Relaxed structures from a DFT study of Sn on Zr's site in ZrO2 (P21/c)

They can include metastable forms and reference structures, such as a clean host or a free molecule. Learned potentials proposed many of the starting structures, and made any amorphous part.

A periodic cell (O96SnZr47, charge +1, net moment 1 μB), relaxed in HSE06:
144
Lattice="-4.2653 -10.3944 -5.2491 4.2653 -10.3944 5.2491 -11.1837 5.1972 5.2491" pbc="T T T"
Zr -3.369 -10.177 -3.723
O -4.94 -9.064 -2.745
O -4.48 -11.731 -2.502
O -4.481 -6.534 -2.51
O -2.602 -14.692 -1.848
O -7.764 -9.498 -1.831
O -2.606 -9.491 -1.842
O -2.605 -4.307 -1.837
Zr -6.046 -10.613 -1.523
Zr -6.052 -5.424 -1.542
Zr -3.808 -13.217 -1.099
Zr -8.944 -8.003 -1.09
Zr -3.811 -8.019 -1.1
O -2.104 -17.289 -0.788
O -7.256 -12.091 -0.784
O -2.109 -12.089 -0.777
O -12.401 -6.898 -0.781
O -7.25 -6.892 -0.785
O -2.106 -6.897 -0.781
O -0.228 -19.525 -0.124
O -5.38 -14.331 -0.12
O -0.233 -14.331 -0.122
O -10.519 -9.117 -0.101
O -5.38 -9.128 -0.118
O -0.228 -9.13 -0.118
O -10.51 -3.926 -0.121
O -5.387 -3.942 -0.13
O -0.225 -3.937 -0.121
O -4.925 -11.661 0.122
O -10.074 -6.458 0.127
O -4.914 -6.461 0.117
O -3.045 -13.902 0.781
O -8.192 -8.684 0.797
O -3.039 -8.709 0.78
O -13.346 -3.502 0.782
O -8.205 -3.482 0.807
O -3.041 -3.511 0.777
Sn -6.439 -2.506 1.019
Zr -1.342 -17.975 1.096
Zr -6.493 -12.775 1.098
Zr -1.345 -12.777 1.104
Zr -11.646 -7.567 1.111
Zr -6.483 -7.573 1.102
Zr -1.337 -7.586 1.101
Zr -11.652 -2.384 1.096
Zr -1.338 -2.383 1.103
Zr -4.252 -15.37 1.526
Zr 0.898 -15.376 1.518
Zr -9.393 -10.166 1.545
Zr -4.249 -10.176 1.524
Zr 0.897 -10.164 1.526
Zr -9.399 -4.982 1.537
Zr -4.221 -4.995 1.526
Zr 0.899 -4.982 1.524
Zr -4.249 0.207 1.538
O -2.552 -16.494 1.84
O -7.692 -11.288 1.841
O -12.85 -6.098 1.845
O -7.687 -6.087 1.836
O -2.549 -0.908 1.844
O -2.56 -11.318 1.866
O -2.541 -6.111 1.851
O -7.741 -1.002 1.856
O -5.826 -14.263 2.503
O -0.663 -14.257 2.502
O -10.969 -9.053 2.511
O -5.817 -9.059 2.511
O -0.673 -9.062 2.507
O -10.972 -3.854 2.507
O -0.677 -3.869 2.506
O -5.808 -3.83 2.472
O -5.842 1.321 2.511
O -5.364 -16.932 2.748
O -10.514 -11.728 2.746
O -5.361 -6.526 2.748
O -10.502 -1.319 2.738
O -5.364 -11.731 2.75
O -0.214 -11.719 2.763
O -10.516 -6.523 2.753
O -0.212 -6.533 2.751
O -5.395 -1.305 2.765
O -8.638 -14.7 3.408
O -3.483 -14.668 3.413
O -8.641 -9.492 3.423
O -3.481 -9.484 3.396
O 1.665 -9.487 3.407
O -8.644 -4.306 3.417
O -3.504 -4.311 3.418
O -8.639 0.892 3.377
Zr -6.935 -15.816 3.725
Zr -12.083 -10.614 3.719
Zr -6.942 -10.614 3.72
Zr -1.786 -10.606 3.727
Zr -12.092 -5.415 3.731
Zr -6.939 -5.417 3.723
Zr -1.784 -5.423 3.733
Zr -12.095 -0.227 3.737
Zr -6.892 -0.174 3.784
Zr -9.842 -13.213 4.145
Zr -4.713 -13.206 4.146
Zr 0.481 -13.211 4.137
Zr -4.692 -8.02 4.146
Zr -9.848 -2.82 4.14
Zr -4.689 -2.802 4.144
Zr -9.854 -8.01 4.157
Zr 0.463 -8.018 4.156
Zr -9.833 2.379 4.156
O -8.12 -1.696 4.382
O -8.137 -12.102 4.455
O -3.01 -12.056 4.533
O 2.162 -12.089 4.462
O -8.144 -6.883 4.463
O -2.997 -6.907 4.48
O -1.101 -9.152 5.135
O -6.281 -9.11 5.136
O -6.258 -3.927 5.111
O -10.953 -11.662 5.367
O -0.669 -11.705 5.407
O -5.826 -11.637 5.37
O -10.962 -6.462 5.381
O -5.804 -6.465 5.372
O -0.666 -6.47 5.377
O -10.954 -1.272 5.368
O -5.81 -1.251 5.384
O -10.955 3.928 5.373
O -3.9 -8.796 6.022
O -9.091 -8.683 6.042
O 1.218 -8.699 6.042
O -9.078 -3.481 6.022
O -3.933 -3.494 6.036
O -9.073 1.691 6.027
Zr -7.399 -7.546 6.346
Zr -7.368 -2.387 6.344
Zr -2.225 -7.586 6.353
Zr -5.25 -10.127 6.764
Zr -5.129 -4.979 6.77
O -8.571 -11.289 7.085
O -8.585 -6.078 7.087
O -3.44 -6.126 7.092
O -8.568 -0.897 7.061
O -6.702 -3.859 7.741
O -6.731 -9.044 7.752
O -6.253 -6.528 7.997
Zr -7.814 -5.411 8.976

A periodic cell (O96SnZr47), relaxed in HSE06:
144
Lattice="-4.2653 -10.3944 -5.2491 4.2653 -10.3944 5.2491 -11.1837 5.1972 5.2491" pbc="T T T"
Zr -3.363 -10.177 -3.727
O -4.93 -9.06 -2.749
O -4.472 -11.728 -2.507
O -4.482 -6.53 -2.505
O -2.606 -14.692 -1.838
O -7.742 -9.485 -1.835
O -2.605 -9.498 -1.837
O -2.603 -4.299 -1.839
Zr -6.042 -10.608 -1.53
Zr -6.058 -5.417 -1.533
Zr -3.807 -13.211 -1.101
Zr -8.956 -8.015 -1.099
Zr -3.804 -8.01 -1.102
O -2.103 -17.294 -0.788
O -7.237 -12.094 -0.787
O -2.099 -12.097 -0.789
O -12.398 -6.909 -0.794
O -7.253 -6.892 -0.787
O -2.097 -6.898 -0.791
O -0.226 -19.527 -0.124
O -5.379 -14.327 -0.126
O -0.228 -14.328 -0.118
O -10.52 -9.133 -0.116
O -5.375 -9.123 -0.123
O -0.227 -9.13 -0.121
O -10.529 -3.937 -0.127
O -5.401 -3.93 -0.121
O -0.225 -3.933 -0.128
O -4.913 -11.654 0.119
O -10.074 -6.465 0.123
O -4.918 -6.453 0.118
O -3.049 -13.889 0.787
O -8.194 -8.688 0.791
O -3.046 -8.687 0.787
O -13.344 -3.497 0.786
O -8.22 -3.504 0.776
O -3.044 -3.502 0.778
Sn -6.519 -2.428 1.04
Zr -1.346 -17.977 1.097
Zr -6.491 -12.768 1.095
Zr -1.345 -12.772 1.102
Zr -11.641 -7.581 1.099
Zr -6.49 -7.568 1.097
Zr -1.339 -7.574 1.099
Zr -11.64 -2.38 1.099
Zr -1.339 -2.375 1.096
Zr -4.252 -15.374 1.521
Zr 0.899 -15.374 1.525
Zr -9.398 -10.17 1.53
Zr -4.249 -10.167 1.521
Zr 0.902 -10.175 1.53
Zr -9.404 -4.982 1.527
Zr -4.248 -4.967 1.523
Zr 0.899 -4.979 1.526
Zr -4.261 0.207 1.542
O -2.546 -16.489 1.831
O -7.69 -11.283 1.835
O -2.542 -11.284 1.832
O -12.841 -6.097 1.833
O -7.695 -6.092 1.838
O -2.545 -6.089 1.832
O -7.65 -0.927 1.838
O -2.537 -0.897 1.837
O -5.827 -14.256 2.496
O -0.668 -14.255 2.504
O -10.971 -9.06 2.507
O -0.669 -9.058 2.504
O -5.817 -9.046 2.502
O -10.974 -3.865 2.502
O -0.673 -3.862 2.499
O -5.83 -3.791 2.47
O -5.816 1.348 2.507
O -5.362 -16.92 2.746
O -5.364 -11.722 2.74
O -5.367 -6.506 2.746
O -0.217 -6.53 2.747
O -10.509 -1.338 2.742
O -10.515 -11.729 2.753
O -0.216 -11.722 2.766
O -10.514 -6.533 2.751
O -5.313 -1.282 2.808
O -8.641 -14.7 3.412
O -3.497 -14.695 3.403
O -8.639 -9.493 3.416
O -3.493 -9.495 3.41
O 1.666 -9.495 3.41
O -8.643 -4.3 3.411
O -3.513 -4.305 3.413
O -8.626 0.882 3.396
Zr -6.937 -15.817 3.722
Zr -12.084 -10.616 3.727
Zr -6.934 -10.609 3.724
Zr -1.795 -10.612 3.727
Zr -12.083 -5.415 3.725
Zr -6.943 -5.412 3.725
Zr -1.789 -5.416 3.72
Zr -12.078 -0.22 3.718
Zr -6.914 -0.235 3.731
Zr -9.84 -13.214 4.149
Zr -4.718 -13.216 4.129
Zr 0.461 -13.213 4.149
Zr -4.694 -8.008 4.149
Zr -4.689 -2.793 4.148
Zr -9.833 2.365 4.139
Zr -9.843 -8.014 4.155
Zr 0.459 -8.021 4.153
Zr -9.839 -2.817 4.15
O -2.998 -12.107 4.443
O -8.132 -12.096 4.457
O 2.154 -12.087 4.464
O -8.134 -6.893 4.463
O -2.985 -6.901 4.456
O -8.136 -1.702 4.472
O -6.255 -9.133 5.126
O -1.107 -9.147 5.129
O -6.257 -3.934 5.116
O -10.956 -11.661 5.372
O -5.804 -11.663 5.365
O -0.69 -11.696 5.412
O -10.956 -6.464 5.38
O -5.803 -6.465 5.371
O -0.659 -6.466 5.368
O -10.953 -1.265 5.37
O -5.807 -1.269 5.392
O -10.953 3.928 5.365
O -9.078 -8.696 6.037
O -3.924 -8.7 6.029
O 1.216 -8.697 6.038
O -9.08 -3.503 6.036
O -3.931 -3.488 6.043
O -9.077 1.691 6.029
Zr -2.223 -7.578 6.348
Zr -7.368 -7.583 6.35
Zr -7.378 -2.38 6.353
Zr -5.104 -10.196 6.768
Zr -5.13 -4.974 6.767
O -8.577 -11.294 7.083
O -8.578 -6.103 7.088
O -3.427 -6.097 7.08
O -8.581 -0.902 7.092
O -6.69 -9.072 7.744
O -6.701 -3.868 7.748
O -6.245 -6.539 7.992
Zr -7.812 -5.42 8.969

A periodic cell (O96SnZr47, charge -2), relaxed in HSE06:
144
Lattice="-4.2653 -10.3944 -5.2491 4.2653 -10.3944 5.2491 -11.1837 5.1972 5.2491" pbc="T T T"
Zr -3.367 -10.171 -3.714
O -4.93 -9.054 -2.738
O -4.47 -11.724 -2.497
O -4.472 -6.538 -2.499
O -2.586 -4.304 -1.855
O -2.613 -14.715 -1.812
O -2.612 -9.515 -1.816
O -7.711 -9.449 -1.847
Zr -6.053 -10.608 -1.529
Zr -6.028 -5.438 -1.526
Zr -3.806 -13.209 -1.095
Zr -8.947 -8.017 -1.108
Zr -3.812 -8.014 -1.083
O -2.1 -17.318 -0.801
O -7.222 -12.084 -0.769
O -2.082 -12.121 -0.818
O -12.41 -6.896 -0.783
O -7.246 -6.899 -0.78
O -2.096 -6.903 -0.792
O -5.205 -4.089 -0.207
O -10.663 -3.939 -0.16
O -0.243 -19.529 -0.109
O -5.359 -14.326 -0.11
O -0.224 -14.33 -0.131
O -5.372 -9.151 -0.111
O -10.529 -9.12 -0.117
O -0.231 -9.131 -0.123
O -0.225 -3.941 -0.114
O -4.894 -11.667 0.125
O -10.072 -6.465 0.115
O -4.909 -6.535 0.148
O -3.045 -13.879 0.802
O -8.205 -8.698 0.792
O -3.039 -8.689 0.791
O -13.374 -3.472 0.811
O -8.443 -3.479 0.751
O -3.02 -3.478 0.793
Zr -1.358 -17.988 1.099
Zr -6.486 -12.765 1.092
Zr -1.328 -12.775 1.085
Zr -11.646 -7.582 1.096
Zr -6.487 -7.583 1.114
Zr -1.331 -7.578 1.097
Zr -11.631 -2.386 1.085
Sn -6.619 -2.418 1.084
Zr -1.338 -2.377 1.103
Zr -4.242 -15.371 1.532
Zr 0.902 -15.372 1.529
Zr -9.41 -10.179 1.528
Zr -4.24 -10.177 1.526
Zr 0.896 -10.182 1.517
Zr -9.43 -5.003 1.527
Zr -4.223 -4.97 1.537
Zr 0.901 -4.98 1.528
Zr -4.285 0.181 1.52
O -2.538 -16.492 1.815
O -7.713 -11.303 1.841
O -2.512 -11.257 1.782
O -12.831 -6.072 1.824
O -7.676 -6.066 1.825
O -2.527 -6.1 1.836
O -2.524 -0.881 1.825
O -7.716 -0.731 1.87
O -5.819 -14.255 2.496
O -0.667 -14.261 2.471
O -10.98 -9.068 2.501
O -5.837 -9.092 2.501
O -0.663 -9.06 2.502
O -10.983 -3.87 2.51
O -0.64 -3.856 2.503
O -5.82 1.37 2.511
O -5.362 -16.91 2.746
O -5.387 -11.722 2.722
O -0.198 -11.749 2.67
O -10.526 -6.551 2.739
O -5.358 -6.599 2.743
O -0.199 -6.538 2.743
O -5.678 -4.042 2.717
O -10.514 -1.337 2.741
O -10.525 -11.73 2.773
O -5.236 -1.194 2.929
O -8.67 -14.694 3.417
O -3.485 -14.708 3.424
O -8.652 -9.508 3.417
O -3.484 -9.478 3.403
O 1.65 -9.516 3.416
O -8.642 -4.311 3.423
O -3.351 -4.216 3.391
O -8.675 0.928 3.466
Zr -6.953 -15.813 3.721
Zr -12.09 -10.619 3.734
Zr -6.938 -10.61 3.721
Zr -1.759 -10.628 3.71
Zr -12.083 -5.415 3.72
Zr -6.905 -5.403 3.733
Zr -1.768 -5.408 3.726
Zr -12.085 -0.217 3.715
Zr -6.929 -0.209 3.727
Zr -4.722 -13.216 4.118
Zr -9.839 -8.017 4.146
Zr -4.686 -8.023 4.147
Zr -9.83 -2.819 4.145
Zr -9.855 -13.208 4.166
Zr 0.457 -13.204 4.15
Zr 0.444 -8.032 4.162
Zr -4.689 -2.814 4.159
Zr -9.862 2.391 4.159
O -3.034 -12.068 4.326
O 2.23 -12.142 4.427
O -8.133 -6.929 4.447
O -8.156 -12.089 4.46
O -2.991 -6.872 4.46
O -8.132 -1.709 4.458
O -6.276 -9.113 5.119
O -1.167 -9.088 5.134
O -0.467 -11.529 5.202
O -6.294 -3.914 5.195
O -10.942 -6.456 5.34
O -10.973 -11.661 5.383
O -5.827 -11.639 5.353
O -0.644 -6.455 5.375
O -5.812 -6.44 5.369
O -10.951 -1.265 5.368
O -5.83 -1.269 5.431
O -10.941 3.946 5.383
O -9.09 -8.687 6.04
O 1.201 -8.7 6.035
O -9.102 -3.478 6.047
O -3.926 -3.5 6.036
O -3.969 -8.63 6.059
O -9.098 1.726 6.07
Zr -7.379 -7.573 6.336
Zr -2.228 -7.566 6.348
Zr -7.38 -2.382 6.365
Zr -5.142 -10.153 6.794
Zr -5.151 -4.965 6.783
O -8.573 -11.293 7.077
O -8.566 -6.074 7.061
O -3.435 -6.071 7.08
O -8.574 -0.879 7.084
O -6.73 -9.044 7.758
O -6.725 -3.854 7.78
O -6.249 -6.523 7.992
Zr -7.823 -5.417 8.975

A periodic cell (O96SnZr47, charge +1, net moment 1 μB), relaxed in DD-r2SCAN (20.6% exact exchange):
144
Lattice="-4.2734 -10.3983 -5.2344 4.2734 -10.3983 5.2344 -11.1317 5.1992 5.2344" pbc="T T T"
Zr -3.375 -10.185 -3.713
O -4.944 -9.066 -2.732
O -4.47 -11.737 -2.503
O -4.468 -6.539 -2.511
O -2.62 -14.723 -1.82
O -7.77 -9.531 -1.804
O -2.623 -9.521 -1.815
O -2.624 -4.336 -1.809
Zr -6.034 -10.613 -1.52
Zr -6.038 -5.422 -1.538
Zr -3.802 -13.216 -1.097
Zr -8.925 -8.002 -1.088
Zr -3.805 -8.017 -1.099
O -2.082 -17.321 -0.807
O -7.22 -12.122 -0.806
O -2.085 -12.12 -0.8
O -12.349 -6.925 -0.799
O -7.212 -6.924 -0.808
O -2.083 -6.926 -0.804
O -0.234 -19.534 -0.117
O -5.372 -14.339 -0.114
O -0.238 -14.338 -0.116
O -10.497 -9.124 -0.095
O -5.373 -9.134 -0.113
O -0.234 -9.135 -0.113
O -10.482 -3.929 -0.112
O -5.381 -3.944 -0.123
O -0.231 -3.94 -0.115
O -4.903 -11.663 0.113
O -10.034 -6.457 0.119
O -4.892 -6.46 0.108
O -3.052 -13.881 0.801
O -8.185 -8.661 0.817
O -3.047 -8.684 0.798
O -13.321 -3.477 0.803
O -3.047 -3.486 0.795
O -8.191 -3.442 0.838
Sn -6.41 -2.508 1.013
Zr -1.332 -17.986 1.092
Zr -6.469 -12.787 1.094
Zr -1.334 -12.787 1.099
Zr -11.605 -7.573 1.107
Zr -6.459 -7.582 1.097
Zr -1.327 -7.594 1.097
Zr -11.611 -2.39 1.093
Zr -1.328 -2.389 1.099
Zr -4.235 -15.382 1.522
Zr 0.902 -15.387 1.513
Zr -9.361 -10.175 1.54
Zr -4.232 -10.185 1.518
Zr 0.898 -10.173 1.521
Zr -9.364 -4.984 1.532
Zr -4.206 -5.001 1.52
Zr 0.902 -4.989 1.521
Zr -4.233 0.202 1.532
O -2.518 -16.474 1.813
O -7.643 -11.267 1.813
O -2.524 -11.295 1.833
O -12.786 -6.073 1.817
O -7.636 -6.059 1.803
O -2.508 -6.087 1.822
O -7.694 -0.973 1.813
O -2.517 -0.884 1.816
O -5.806 -14.267 2.502
O -0.659 -14.261 2.501
O -10.934 -9.053 2.51
O -5.798 -9.06 2.508
O -0.668 -9.062 2.505
O -10.937 -3.852 2.506
O -0.672 -3.867 2.504
O -5.79 -3.829 2.468
O -5.826 1.319 2.507
O -5.33 -16.943 2.733
O -10.464 -11.734 2.731
O -5.328 -11.739 2.735
O -0.193 -11.726 2.748
O -10.465 -6.526 2.737
O -5.327 -6.532 2.732
O -0.193 -6.537 2.737
O -10.45 -1.32 2.724
O -5.373 -1.314 2.743
O -8.615 -14.729 3.42
O -3.48 -14.704 3.429
O -8.621 -9.522 3.436
O -3.475 -9.513 3.404
O 1.656 -9.516 3.42
O -8.622 -4.332 3.43
O -3.499 -4.337 3.428
O -8.617 0.871 3.384
Zr -6.896 -15.816 3.714
Zr -12.032 -10.613 3.709
Zr -6.905 -10.614 3.707
Zr -1.765 -10.608 3.714
Zr -12.039 -5.411 3.719
Zr -6.9 -5.411 3.709
Zr -1.763 -5.419 3.721
Zr -12.044 -0.222 3.727
Zr -6.862 -0.174 3.777
Zr -9.798 -13.213 4.133
Zr -4.679 -13.203 4.135
Zr 0.495 -13.212 4.124
Zr -9.81 -8.007 4.144
Zr -4.663 -8.019 4.132
Zr 0.476 -8.015 4.144
Zr -9.801 -2.814 4.131
Zr -4.663 -2.799 4.13
Zr -9.79 2.387 4.145
O -8.075 -12.134 4.419
O 2.193 -12.119 4.425
O -8.083 -6.911 4.426
O -2.953 -6.933 4.445
O -8.062 -1.72 4.358
O -2.957 -12.094 4.491
O -1.085 -9.159 5.125
O -6.253 -9.113 5.126
O -6.227 -3.931 5.102
O -10.892 -11.663 5.345
O -5.778 -11.636 5.347
O -5.757 -6.465 5.35
O -10.895 -1.269 5.347
O -0.642 -11.709 5.388
O -10.901 -6.461 5.358
O -0.636 -6.47 5.356
O -5.762 -1.251 5.361
O -10.895 3.932 5.351
O -3.878 -8.783 6.019
O -9.06 -8.659 6.047
O 1.219 -8.676 6.048
O -9.046 -3.459 6.028
O -3.916 -3.473 6.039
O -9.041 1.717 6.031
Zr -7.353 -7.551 6.327
Zr -2.192 -7.595 6.334
Zr -7.322 -2.391 6.326
Zr -5.22 -10.129 6.743
Zr -5.089 -4.986 6.751
O -8.496 -11.265 7.041
O -8.513 -6.052 7.044
O -8.498 -0.872 7.024
O -3.385 -6.107 7.052
O -6.692 -9.042 7.737
O -6.659 -3.858 7.726
O -6.196 -6.532 7.967
Zr -7.755 -5.407 8.95

A periodic cell (O96SnZr47), relaxed in DD-r2SCAN (20.6% exact exchange):
144
Lattice="-4.2734 -10.3983 -5.2344 4.2734 -10.3983 5.2344 -11.1317 5.1992 5.2344" pbc="T T T"
Zr -3.371 -10.185 -3.715
O -4.936 -9.061 -2.733
O -4.464 -11.734 -2.505
O -4.474 -6.534 -2.503
O -2.625 -14.721 -1.81
O -7.748 -9.514 -1.806
O -2.624 -9.525 -1.809
O -2.624 -4.324 -1.809
Zr -6.032 -10.606 -1.523
Zr -6.047 -5.412 -1.526
Zr -3.804 -13.21 -1.096
Zr -8.939 -8.012 -1.094
Zr -3.801 -8.007 -1.097
O -2.085 -17.323 -0.805
O -7.205 -12.124 -0.805
O -2.081 -12.125 -0.805
O -12.349 -6.934 -0.811
O -7.219 -6.919 -0.805
O -2.079 -6.924 -0.808
O -0.235 -19.535 -0.116
O -5.374 -14.334 -0.118
O -0.238 -14.334 -0.109
O -10.5 -9.138 -0.109
O -5.37 -9.127 -0.115
O -0.237 -9.134 -0.112
O -10.507 -3.938 -0.118
O -5.401 -3.928 -0.108
O -0.235 -3.935 -0.12
O -4.894 -11.655 0.114
O -10.039 -6.463 0.118
O -4.898 -6.45 0.112
O -3.057 -13.868 0.808
O -8.188 -8.665 0.812
O -3.055 -8.665 0.808
O -13.323 -3.473 0.807
O -8.206 -3.479 0.798
O -3.052 -3.477 0.799
Sn -6.494 -2.429 1.04
Zr -1.338 -17.987 1.096
Zr -6.47 -12.778 1.093
Zr -1.338 -12.781 1.102
Zr -11.603 -7.587 1.098
Zr -6.468 -7.575 1.095
Zr -1.333 -7.581 1.098
Zr -11.603 -2.384 1.098
Zr -1.331 -2.381 1.094
Zr -4.238 -15.383 1.518
Zr 0.899 -15.383 1.523
Zr -9.369 -10.179 1.527
Zr -4.235 -10.176 1.519
Zr 0.901 -10.182 1.528
Zr -9.372 -4.985 1.523
Zr -4.236 -4.973 1.521
Zr 0.899 -4.985 1.523
Zr -4.246 0.203 1.537
O -2.515 -16.469 1.807
O -7.645 -11.262 1.81
O -2.513 -11.264 1.81
O -12.782 -6.074 1.809
O -7.649 -6.067 1.812
O -2.516 -6.065 1.808
O -7.607 -0.909 1.811
O -2.508 -0.871 1.812
O -5.81 -14.259 2.498
O -0.667 -14.257 2.507
O -10.939 -9.06 2.508
O -0.668 -9.059 2.506
O -5.801 -9.047 2.503
O -10.942 -3.863 2.503
O -0.671 -3.86 2.501
O -5.816 -3.79 2.471
O -5.8 1.349 2.508
O -5.331 -16.929 2.733
O -10.468 -11.734 2.74
O -5.333 -11.729 2.728
O -10.467 -6.536 2.738
O -5.336 -6.512 2.733
O -0.201 -6.533 2.735
O -10.463 -1.34 2.73
O -0.2 -11.728 2.754
O -5.288 -1.292 2.786
O -8.623 -14.729 3.426
O -3.494 -14.724 3.417
O -8.621 -9.521 3.43
O -3.491 -9.523 3.424
O 1.655 -9.522 3.424
O -8.625 -4.325 3.424
O -3.511 -4.331 3.426
O -8.606 0.86 3.407
Zr -6.903 -15.816 3.713
Zr -12.036 -10.613 3.718
Zr -6.9 -10.607 3.715
Zr -1.777 -10.611 3.72
Zr -12.035 -5.411 3.716
Zr -6.908 -5.406 3.715
Zr -1.771 -5.411 3.711
Zr -12.03 -0.213 3.71
Zr -6.881 -0.231 3.72
Zr -9.799 -13.212 4.139
Zr -4.688 -13.215 4.122
Zr 0.47 -13.211 4.141
Zr -9.802 -8.01 4.145
Zr -4.669 -8.006 4.139
Zr 0.47 -8.017 4.143
Zr -9.799 -2.812 4.14
Zr -4.665 -2.789 4.137
Zr -9.792 2.372 4.129
O -8.076 -12.125 4.425
O -2.956 -12.135 4.418
O 2.18 -12.115 4.433
O -8.078 -6.918 4.431
O -2.943 -6.928 4.424
O -8.081 -1.725 4.441
O -1.093 -9.152 5.122
O -6.226 -9.138 5.12
O -6.23 -3.936 5.111
O -5.762 -11.664 5.346
O -0.631 -6.465 5.349
O -10.895 3.933 5.345
O -10.898 -11.662 5.352
O -0.665 -11.699 5.393
O -10.899 -6.462 5.36
O -5.76 -6.463 5.35
O -10.896 -1.261 5.35
O -5.764 -1.266 5.37
O -9.048 -8.673 6.043
O -3.908 -8.68 6.035
O 1.216 -8.674 6.045
O -9.051 -3.478 6.043
O -3.917 -3.464 6.048
O -9.047 1.717 6.034
Zr -7.323 -7.589 6.333
Zr -2.192 -7.585 6.332
Zr -7.333 -2.385 6.337
Zr -5.067 -10.204 6.751
Zr -5.093 -4.981 6.75
O -8.511 -11.272 7.044
O -8.51 -6.079 7.049
O -3.374 -6.075 7.041
O -8.514 -0.877 7.053
O -6.65 -9.072 7.731
O -6.662 -3.865 7.735
O -6.191 -6.543 7.965
Zr -7.756 -5.416 8.946

A periodic cell (O96SnZr47, charge -2), relaxed in DD-r2SCAN (20.6% exact exchange):
144
Lattice="-4.2734 -10.3983 -5.2344 4.2734 -10.3983 5.2344 -11.1317 5.1992 5.2344" pbc="T T T"
Zr -3.37 -10.181 -3.706
O -4.93 -9.055 -2.725
O -4.456 -11.732 -2.498
O -4.458 -6.542 -2.499
O -2.629 -14.748 -1.786
O -7.708 -9.474 -1.82
O -2.628 -9.547 -1.791
O -2.599 -4.329 -1.832
Zr -6.037 -10.607 -1.526
Zr -6.013 -5.436 -1.521
Zr -3.797 -13.21 -1.094
Zr -8.925 -8.014 -1.105
Zr -3.804 -8.014 -1.082
O -2.075 -17.351 -0.822
O -2.058 -12.153 -0.837
O -7.185 -12.112 -0.789
O -12.356 -6.93 -0.808
O -7.208 -6.929 -0.801
O -2.072 -6.933 -0.815
O -5.192 -4.097 -0.203
O -10.636 -3.95 -0.158
O -0.247 -19.541 -0.103
O -5.346 -14.334 -0.105
O -0.229 -14.339 -0.125
O -5.363 -9.156 -0.104
O -10.504 -9.129 -0.112
O -0.235 -9.139 -0.118
O -0.229 -3.946 -0.111
O -4.87 -11.668 0.117
O -10.034 -6.466 0.107
O -4.884 -6.538 0.139
O -3.048 -13.859 0.823
O -8.197 -8.671 0.816
O -3.041 -8.671 0.809
O -3.022 -3.457 0.809
O -13.347 -3.45 0.829
O -8.461 -3.422 0.787
Zr -1.346 -17.999 1.095
Zr -6.461 -12.776 1.086
Zr -1.317 -12.786 1.084
Zr -11.605 -7.59 1.091
Zr -6.46 -7.59 1.109
Zr -1.319 -7.587 1.093
Zr -11.589 -2.393 1.081
Sn -6.619 -2.418 1.08
Zr -1.326 -2.383 1.098
Zr -4.223 -15.382 1.527
Zr 0.907 -15.383 1.523
Zr -9.378 -10.189 1.523
Zr -4.221 -10.186 1.522
Zr 0.901 -10.19 1.511
Zr -9.395 -5.008 1.519
Zr -4.207 -4.977 1.531
Zr 0.906 -4.988 1.52
Zr -4.266 0.175 1.516
O -2.503 -16.472 1.788
O -7.664 -11.281 1.811
O -2.48 -11.24 1.76
O -12.767 -6.051 1.795
O -2.491 -6.08 1.807
O -7.622 -6.029 1.786
O -2.489 -0.858 1.799
O -7.654 -0.697 1.825
O -5.8 -14.259 2.493
O -0.661 -14.264 2.47
O -10.945 -9.068 2.499
O -5.815 -9.092 2.5
O -0.657 -9.063 2.501
O -10.951 -3.87 2.509
O -0.632 -3.856 2.5
O -5.798 1.374 2.512
O -5.326 -16.92 2.729
O -0.179 -11.755 2.66
O -5.351 -11.73 2.708
O -10.475 -6.554 2.723
O -5.323 -6.603 2.727
O -0.174 -6.545 2.726
O -5.648 -4.046 2.716
O -10.462 -1.34 2.722
O -10.474 -11.737 2.756
O -5.199 -1.195 2.913
O -8.65 -14.729 3.429
O -3.481 -14.74 3.444
O -8.635 -9.542 3.431
O -3.478 -9.51 3.417
O 1.645 -9.543 3.423
O -8.624 -4.343 3.436
O -3.336 -4.24 3.402
O -8.657 0.89 3.477
Zr -6.916 -15.816 3.706
Zr -12.037 -10.618 3.722
Zr -6.902 -10.608 3.709
Zr -1.736 -10.628 3.703
Zr -12.031 -5.413 3.709
Zr -6.869 -5.4 3.721
Zr -1.741 -5.407 3.713
Zr -12.032 -0.212 3.702
Zr -6.89 -0.205 3.714
Zr -4.696 -13.216 4.106
Zr 0.471 -13.206 4.141
Zr -9.795 -8.015 4.132
Zr -4.656 -8.02 4.135
Zr 0.461 -8.03 4.148
Zr -9.786 -2.815 4.129
Zr -4.659 -2.81 4.144
Zr -9.816 2.394 4.143
Zr -9.81 -13.209 4.153
O -2.986 -12.104 4.303
O 2.256 -12.168 4.393
O -8.094 -12.124 4.422
O -8.069 -6.963 4.405
O -2.944 -6.902 4.424
O -8.069 -1.738 4.415
O -6.243 -9.118 5.11
O -1.147 -9.096 5.124
O -0.445 -11.534 5.189
O -6.263 -3.92 5.184
O -5.785 -11.637 5.327
O -10.881 -6.457 5.319
O -5.765 -6.44 5.345
O -10.889 -1.264 5.343
O -10.91 -11.664 5.36
O -0.61 -6.456 5.352
O -5.784 -1.269 5.407
O -10.88 3.948 5.358
O -9.057 -8.662 6.043
O 1.208 -8.68 6.037
O -9.071 -3.451 6.049
O -3.908 -3.476 6.039
O -3.954 -8.603 6.065
O -9.065 1.752 6.073
Zr -7.329 -7.582 6.316
Zr -2.195 -7.575 6.329
Zr -7.332 -2.389 6.345
Zr -5.101 -10.163 6.769
Zr -5.111 -4.973 6.762
O -8.499 -11.272 7.031
O -8.493 -6.05 7.016
O -3.377 -6.047 7.035
O -8.5 -0.852 7.038
O -6.684 -9.046 7.74
O -6.681 -3.853 7.763
O -6.192 -6.529 7.962
Zr -7.763 -5.416 8.949
